Relaxed structures from a DFT study of the ligand transfer F* + SiCl2(CH3)2 → Cl* + SiFCl(CH3)2, which hands Cl to a top Al atom (originally bonded to 5 F) on amorphous AlF3

They can include metastable forms and reference structures, such as a clean host or a free molecule. Learned potentials proposed many of the starting structures, and made any amorphous part.

A slab (Al26C2Cl2F78H6Si), relaxed in r2SCAN+rVV10 with the first 46 atoms held:
115
Lattice="11.8 0 0 0 11.8 0 0 0 27.5" pbc="T T F"
F 4.232 4.825 6
F 7.532 1.779 6.13
F 10.342 5.325 6.443
F 2.016 9.974 6.829
F 7.903 9.888 6.899
Al 4.697 4.267 7.444
F 6.122 3.341 7.53
Al 11.364 5.458 7.707
F 3.71 11.646 7.723
Al 7.35 1.844 7.753
F 1.009 4.67 7.779
F 11.747 7.155 7.963
F 8.115 0.281 8.149
F 3.412 3.431 8.271
Al 2.283 10.611 8.316
F 5.844 1.202 8.478
F 8.47 3.032 8.482
Al 7.776 10.323 8.475
F 5.192 5.487 8.572
F 8.336 5.902 8.649
F 10.634 9.55 8.709
F 6.002 10.549 8.81
F 1.229 0.101 8.916
F 10.462 4.67 9.047
F 7.917 8.578 9.028
F 1.334 9.37 9.172
Al 4.735 11.797 9.189
F 10.519 0.716 9.45
Al 11.653 8.364 9.37
F 3.644 1.397 9.634
Al 8.75 4.389 9.651
F 3.485 10.546 9.693
F 10.215 7.314 9.765
F 1.349 2.265 10.023
F 6.98 4.283 10.031
F 1.316 7.132 9.981
Al 8.42 7.184 9.966
Al 3.026 3.008 10.056
Al 0.193 0.911 10.196
F 8.186 10.702 10.195
F 4.612 3.821 10.345
F 2.213 4.594 10.252
F 6.625 6.798 10.317
F 7.722 1.379 10.414
Al 5.566 5.362 10.387
F 4.015 6.357 10.532
F 5.329 0.185 10.874
F 8.837 5.692 10.895
F 9.279 3.353 11.014
Al 2.31 6.209 11.141
F 11.457 8.992 11.117
F 0.514 11.393 11.333
Al 8.424 0.21 11.387
F 8.622 8.217 11.442
F 11.188 1.87 11.511
F 3.236 2.453 11.77
F 0.726 5.88 11.883
F 9.884 11.088 11.883
F 5.32 9.767 12.043
F 5.823 5.053 12.152
F 2.471 7.603 12.27
Al 11.387 10.184 12.434
F 3.047 5.167 12.517
F 7.112 11.573 12.494
F 3.44 11.67 12.542
F 8.935 1.439 12.617
Al 10.041 2.816 12.576
F 11.098 4.205 12.554
F 5.277 7.361 12.633
Al 5.29 11.482 12.592
F 10.203 6.664 12.774
F 7.614 6.558 12.9
F 1.344 1.712 13.015
F 1.111 9.517 13.077
Al 8.865 7.849 13.179
Al 3.153 1.525 13.297
F 4.984 1.288 13.41
Al 11.627 5.704 13.377
F 10.153 9.129 13.371
F 7.422 8.935 13.533
Al 6.056 6.067 13.636
Al 5.525 8.86 13.604
F 8.968 3.86 13.71
F 11.58 11.417 13.796
F 3.761 8.909 13.947
F 10.933 2.136 14.008
F 0.505 7.221 13.985
Al 2.062 8.225 13.972
F 3.233 3.12 14.164
F 1.193 4.736 14.159
F 5.523 10.592 14.19
Al 2.963 4.909 14.275
F 4.721 5.178 14.399
Al 0.523 1.064 14.476
F 2.797 6.646 14.629
F 2.389 0.717 14.722
F 7.116 5.146 14.741
F 10.673 5.296 14.82
F 8.903 7.005 14.826
F 5.884 7.523 14.814
Al 8.893 5.156 15.002
F 1.749 8.873 15.49
F 0.277 1.21 16.092
H 0.551 7.03 16.478
Cl 2.867 4.419 16.646
F 8.883 4.662 16.568
H 3.568 7.856 16.749
H 11.729 5.679 17.476
C 0.585 6.55 17.456
C 3.632 7.367 17.72
Si 2.309 6.106 17.894
H 4.62 6.924 17.855
H 0.221 7.275 18.189
H 3.486 8.129 18.489
Cl 2.388 5.245 19.744

A slab (Al26C2Cl2F78H6Si), relaxed in r2SCAN+rVV10 with the first 46 atoms held:
115
Lattice="11.8 0 0 0 11.8 0 0 0 27.5" pbc="T T F"
F 4.232 4.825 6
F 7.532 1.779 6.13
F 10.342 5.325 6.443
F 2.016 9.974 6.829
F 7.903 9.888 6.899
Al 4.697 4.267 7.444
F 6.122 3.341 7.53
Al 11.364 5.458 7.707
F 3.71 11.646 7.723
Al 7.35 1.844 7.753
F 1.009 4.67 7.779
F 11.747 7.155 7.963
F 8.115 0.281 8.149
F 3.412 3.431 8.271
Al 2.283 10.611 8.316
F 5.844 1.202 8.478
F 8.47 3.032 8.482
Al 7.776 10.323 8.475
F 5.192 5.487 8.572
F 8.336 5.902 8.649
F 10.634 9.55 8.709
F 6.002 10.549 8.81
F 1.229 0.101 8.916
F 10.462 4.67 9.047
F 7.917 8.578 9.028
F 1.334 9.37 9.172
Al 4.735 11.797 9.189
F 10.519 0.716 9.45
Al 11.653 8.364 9.37
F 3.644 1.397 9.634
Al 8.75 4.389 9.651
F 3.485 10.546 9.693
F 10.215 7.314 9.765
F 1.349 2.265 10.023
F 6.98 4.283 10.031
F 1.316 7.132 9.981
Al 8.42 7.184 9.966
Al 3.026 3.008 10.056
Al 0.193 0.911 10.196
F 8.186 10.702 10.195
F 4.612 3.821 10.345
F 2.213 4.594 10.252
F 6.625 6.798 10.317
F 7.722 1.379 10.414
Al 5.566 5.362 10.387
F 4.015 6.357 10.532
F 5.331 0.189 10.872
F 8.838 5.692 10.895
F 9.285 3.356 11.016
Al 2.307 6.213 11.148
F 11.45 8.993 11.114
F 0.515 11.394 11.333
Al 8.429 0.21 11.385
F 8.625 8.216 11.443
F 11.194 1.874 11.51
F 3.235 2.452 11.768
F 0.728 5.877 11.899
F 9.886 11.088 11.885
F 5.33 9.772 12.038
F 5.82 5.049 12.152
F 2.47 7.599 12.276
Al 11.392 10.179 12.438
F 3.05 5.161 12.518
F 7.116 11.577 12.493
F 3.447 11.674 12.544
F 8.939 1.441 12.614
Al 10.049 2.814 12.577
F 11.103 4.205 12.576
F 5.279 7.366 12.623
Al 5.295 11.484 12.589
F 10.203 6.658 12.791
F 7.616 6.559 12.891
F 1.347 1.705 13.019
F 1.11 9.506 13.066
Al 8.867 7.848 13.181
Al 3.155 1.527 13.294
F 4.992 1.295 13.406
Al 11.633 5.707 13.401
F 10.15 9.127 13.373
F 7.421 8.932 13.535
Al 6.056 6.075 13.618
Al 5.521 8.865 13.601
F 8.965 3.852 13.709
F 11.588 11.413 13.8
F 3.768 8.914 13.936
F 10.934 2.127 14.009
F 0.51 7.215 14.007
Al 2.064 8.226 14
F 3.245 3.126 14.154
F 1.199 4.732 14.185
F 5.529 10.599 14.187
Al 2.966 4.916 14.275
F 4.73 5.174 14.405
Al 0.529 1.058 14.481
F 2.818 6.65 14.617
F 2.407 0.729 14.73
F 7.107 5.136 14.717
F 10.665 5.287 14.841
F 8.886 6.991 14.831
F 5.887 7.515 14.805
Al 8.89 5.147 14.996
H 5.671 3.029 15.462
F 1.752 8.922 15.482
F 0.289 1.221 16.096
H 4.806 1.801 16.417
C 5.459 2.673 16.469
F 8.8 4.608 16.548
Cl 2.8 4.518 16.674
H 5.671 6.133 16.809
H 6.405 2.37 16.927
Si 4.719 3.986 17.521
C 5.647 5.556 17.733
H 6.676 5.325 18.017
H 5.19 6.167 18.512
Cl 4.184 3.213 19.328

A slab (Al26C2Cl2F78H6Si), relaxed in r2SCAN+rVV10 with the first 46 atoms held:
115
Lattice="11.8 0 0 0 11.8 0 0 0 27.5" pbc="T T F"
F 4.232 4.825 6
F 7.532 1.779 6.13
F 10.342 5.325 6.443
F 2.016 9.974 6.829
F 7.903 9.888 6.899
Al 4.697 4.267 7.444
F 6.122 3.341 7.53
Al 11.364 5.458 7.707
F 3.71 11.646 7.723
Al 7.35 1.844 7.753
F 1.009 4.67 7.779
F 11.747 7.155 7.963
F 8.115 0.281 8.149
F 3.412 3.431 8.271
Al 2.283 10.611 8.316
F 5.844 1.202 8.478
F 8.47 3.032 8.482
Al 7.776 10.323 8.475
F 5.192 5.487 8.572
F 8.336 5.902 8.649
F 10.634 9.55 8.709
F 6.002 10.549 8.81
F 1.229 0.101 8.916
F 10.462 4.67 9.047
F 7.917 8.578 9.028
F 1.334 9.37 9.172
Al 4.735 11.797 9.189
F 10.519 0.716 9.45
Al 11.653 8.364 9.37
F 3.644 1.397 9.634
Al 8.75 4.389 9.651
F 3.485 10.546 9.693
F 10.215 7.314 9.765
F 1.349 2.265 10.023
F 6.98 4.283 10.031
F 1.316 7.132 9.981
Al 8.42 7.184 9.966
Al 3.026 3.008 10.056
Al 0.193 0.911 10.196
F 8.186 10.702 10.195
F 4.612 3.821 10.345
F 2.213 4.594 10.252
F 6.625 6.798 10.317
F 7.722 1.379 10.414
Al 5.566 5.362 10.387
F 4.015 6.357 10.532
F 5.333 0.188 10.873
F 8.838 5.691 10.895
F 9.285 3.353 11.011
Al 2.309 6.212 11.148
F 11.451 8.992 11.113
F 0.514 11.395 11.336
Al 8.428 0.21 11.385
F 8.625 8.215 11.443
F 11.192 1.872 11.512
F 3.239 2.459 11.773
F 0.729 5.878 11.896
F 9.886 11.087 11.885
F 5.33 9.766 12.039
F 5.822 5.049 12.151
F 2.469 7.597 12.277
Al 11.388 10.174 12.436
F 3.052 5.153 12.517
F 7.115 11.577 12.495
F 3.446 11.675 12.529
F 8.937 1.44 12.612
Al 10.042 2.819 12.572
F 11.108 4.201 12.57
F 5.275 7.359 12.627
Al 5.296 11.477 12.588
F 10.206 6.658 12.787
F 7.613 6.558 12.894
F 1.345 1.718 13.015
F 1.107 9.507 13.07
Al 8.865 7.843 13.182
Al 3.153 1.522 13.287
F 4.985 1.287 13.418
Al 11.636 5.705 13.398
F 10.15 9.125 13.371
F 7.422 8.931 13.536
Al 6.053 6.068 13.63
Al 5.521 8.856 13.605
F 8.965 3.856 13.697
F 11.58 11.413 13.802
F 3.766 8.915 13.934
F 10.924 2.126 14.008
F 0.511 7.214 14.008
Al 2.065 8.225 14.002
F 3.234 3.108 14.186
F 1.204 4.728 14.173
F 5.526 10.596 14.187
Al 2.971 4.91 14.275
F 4.73 5.155 14.403
Al 0.515 1.063 14.461
F 2.818 6.646 14.616
F 2.397 0.699 14.706
F 7.115 5.139 14.723
F 10.671 5.283 14.834
F 8.896 6.99 14.83
F 5.884 7.513 14.807
Al 8.894 5.144 14.995
F 1.757 8.929 15.484
H 5.359 2.596 15.69
F 0.319 1.247 16.083
F 8.829 4.582 16.538
C 5.557 2.943 16.705
H 6.133 3.867 16.661
Cl 2.78 4.633 16.7
H 2.678 1.217 16.986
H 6.175 2.193 17.207
Si 4.015 3.152 17.681
C 2.953 1.68 17.933
H 3.495 0.944 18.533
H 2.034 1.943 18.455
Cl 4.427 4.06 19.46

A slab (Al26ClF77), relaxed in r2SCAN+rVV10 with the first 46 atoms held:
104
Lattice="11.8 0 0 0 11.8 0 0 0 27.5" pbc="T T F"
F 4.232 4.825 6
F 7.532 1.779 6.13
F 10.342 5.325 6.443
F 2.016 9.974 6.829
F 7.903 9.888 6.899
Al 4.697 4.267 7.444
F 6.122 3.341 7.53
Al 11.364 5.458 7.707
F 3.71 11.646 7.723
Al 7.35 1.844 7.753
F 1.009 4.67 7.779
F 11.747 7.155 7.963
F 8.115 0.281 8.149
F 3.412 3.431 8.271
Al 2.283 10.611 8.316
F 5.844 1.202 8.478
F 8.47 3.032 8.482
Al 7.776 10.323 8.475
F 5.192 5.487 8.572
F 8.336 5.902 8.649
F 10.634 9.55 8.709
F 6.002 10.549 8.81
F 1.229 0.101 8.916
F 10.462 4.67 9.047
F 7.917 8.578 9.028
F 1.334 9.37 9.172
Al 4.735 11.797 9.189
F 10.519 0.716 9.45
Al 11.653 8.364 9.37
F 3.644 1.397 9.634
Al 8.75 4.389 9.651
F 3.485 10.546 9.693
F 10.215 7.314 9.765
F 1.349 2.265 10.023
F 6.98 4.283 10.031
F 1.316 7.132 9.981
Al 8.42 7.184 9.966
Al 3.026 3.008 10.056
Al 0.193 0.911 10.196
F 8.186 10.702 10.195
F 4.612 3.821 10.345
F 2.213 4.594 10.252
F 6.625 6.798 10.317
F 7.722 1.379 10.414
Al 5.566 5.362 10.387
F 4.015 6.357 10.532
F 5.321 0.178 10.879
F 8.839 5.691 10.893
F 9.295 3.353 11.009
Al 2.308 6.219 11.119
F 11.459 8.989 11.113
F 0.518 11.389 11.333
Al 8.424 0.207 11.39
F 8.627 8.208 11.447
F 11.197 1.863 11.515
F 3.237 2.469 11.796
F 0.753 5.857 11.903
F 9.885 11.082 11.89
F 5.314 9.756 12.054
F 5.819 5.045 12.156
F 2.485 7.556 12.306
F 3.095 5.128 12.428
Al 11.395 10.171 12.444
F 7.106 11.571 12.494
F 3.435 11.676 12.548
F 8.934 1.437 12.61
Al 10.047 2.81 12.579
F 11.131 4.183 12.568
F 5.276 7.344 12.641
Al 5.284 11.473 12.601
F 10.222 6.651 12.776
F 7.616 6.55 12.891
F 1.349 1.745 13.047
F 1.11 9.478 13.079
Al 8.871 7.828 13.188
Al 3.151 1.523 13.322
F 4.975 1.291 13.426
Al 11.633 5.689 13.394
F 10.156 9.114 13.373
F 7.423 8.918 13.542
Al 6.07 6.057 13.645
Al 5.526 8.845 13.621
F 8.976 3.859 13.684
F 11.602 11.409 13.798
F 10.919 2.115 14.011
F 0.527 7.183 14.011
Al 2.064 8.2 14.024
F 3.767 8.868 13.965
Al 2.992 4.91 14.122
F 1.243 4.708 14.18
F 5.517 10.583 14.194
F 3.224 3.144 14.252
F 4.72 5.139 14.411
Al 0.518 1.06 14.493
F 2.39 0.709 14.731
F 7.122 5.115 14.723
F 2.812 6.564 14.67
F 10.684 5.263 14.825
F 8.906 6.957 14.825
F 5.896 7.493 14.816
Al 8.901 5.105 15.032
F 1.751 8.874 15.51
F 0.284 1.242 16.103
Cl 8.868 4.357 16.974
